Relaxed surfaces of SrIr2Ge2 (I4/mmm)

Miller indices refer to the conventional cell with roughly a = 4.2 Å, c = 10.8 Å. A slab's termination, or an adsorbate's site, needn't be the most stable one. Unless it was free, the lattice is the bulk crystal's, which may come from another functional.

A (001) slab (12 Ge, 12 Ir and 6 Sr atoms), relaxed in r2SCAN:
30
Lattice="5.939 0 0 0 5.939 0 0 0 31.5914" pbc="T T F"
Sr 0 0 7.964
Ge 2.97 0 9.075
Ge 0 2.97 9.082
Ir 1.496 1.494 10.407
Ir 4.443 1.494 10.407
Ir 1.496 4.445 10.407
Ir 4.443 4.445 10.407
Ge 0 0 11.65
Ge 2.97 2.97 11.673
Sr 2.97 0 13.092
Sr 0 2.97 13.092
Ge 0 0 14.51
Ge 2.97 2.97 14.527
Ir 1.479 1.485 15.796
Ir 4.46 1.485 15.796
Ir 1.479 4.454 15.796
Ir 4.46 4.454 15.796
Ge 2.97 0 17.064
Ge 0 2.97 17.082
Sr 0 0 18.5
Sr 2.97 2.97 18.499
Ge 2.97 0 19.918
Ge 0 2.97 19.942
Ir 1.496 1.475 21.184
Ir 4.443 1.475 21.184
Ir 1.496 4.464 21.184
Ir 4.443 4.464 21.184
Ge 0 0 22.509
Ge 2.97 2.97 22.517
Sr 0 2.97 23.628

A (001) slab (6 Ge, 6 Ir and 3 Sr atoms), relaxed in r2SCAN with the first 5 atoms held:
15
Lattice="4.1995 0 0 0 4.1995 0 0 0 30.1743" pbc="T T F"
Ge 2.1 2.1 13.097
Ir 2.1 0 14.379
Ir 0 2.1 14.379
Ge 0 0 15.66
Sr 2.1 2.1 17.077
Ge 0 0 7.858
Ir 2.1 0 9.122
Ir 0 2.1 9.122
Ge 2.1 2.1 10.343
Sr 0 0 11.706
Ge 0 0 18.527
Ir 2.1 0 19.808
Ir 0 2.1 19.808
Ge 2.1 2.1 21.161
Sr 0 0 22.301

A (105) slab (24 Ge, 24 Ir and 12 Sr atoms), relaxed in r2SCAN:
60
Lattice="8.399 0 0 -2.0998 11.8048 0 0 0 26.9201" pbc="T T F"
Sr -0.001 0.204 7.85
Ge 2.14 2.514 8.072
Ge 6.259 2.514 8.071
Ir 2.097 4.873 8.589
Ir 6.302 4.875 8.59
Ir 0 3.11 9.252
Ir 4.2 3.077 9.284
Ge 4.198 5.606 9.344
Ge 0.001 5.674 9.257
Sr 2.108 8.111 9.557
Sr 6.291 8.078 9.627
Ge 0.016 10.522 9.789
Ge 4.184 10.523 9.788
Ir 2.11 1.177 10.138
Ir 6.289 1.177 10.138
Ir 2.1 11.112 10.993
Ir 6.299 11.096 11.005
Ge 0 1.719 11.25
Ge 4.2 1.721 11.286
Sr 2.093 4.301 11.571
Sr 6.307 4.296 11.571
Ge 0 6.803 11.799
Ge 4.199 6.795 11.822
Ir -0.006 9.268 11.955
Ir 4.206 9.263 11.951
Ir 2.097 7.411 12.935
Ir 6.302 7.403 12.951
Ge 2.101 9.848 13.065
Ge 6.298 9.838 13.088
Sr 2.081 0.601 13.46
Sr 6.318 0.599 13.46
Ge 0.001 3.167 13.832
Ge 4.198 3.157 13.855
Ir -0.002 5.602 13.969
Ir 4.202 5.594 13.985
Ir 2.094 3.742 14.969
Ir 6.305 3.737 14.965
Ge 2.1 6.21 15.098
Ge 6.299 6.202 15.121
Sr -0.007 8.709 15.349
Sr 4.207 8.704 15.349
Ge 2.1 11.284 15.634
Ge 6.299 11.286 15.67
Ir 0 1.909 15.915
Ir 4.2 1.893 15.927
Ir 2.11 0.023 16.783
Ir 6.289 0.023 16.782
Ge 2.116 2.482 17.132
Ge 6.284 2.483 17.131
Sr 0.009 4.927 17.293
Sr 4.191 4.895 17.363
Ge 2.101 7.399 17.576
Ir 2.1 9.928 17.636
Ge 6.298 7.331 17.663
Ir 6.299 9.895 17.668
Ir -0.003 8.13 18.33
Ir 4.202 8.132 18.331
Ge 0.041 10.491 18.849
Ge 4.159 10.491 18.848
Sr 0.001 0.996 19.07
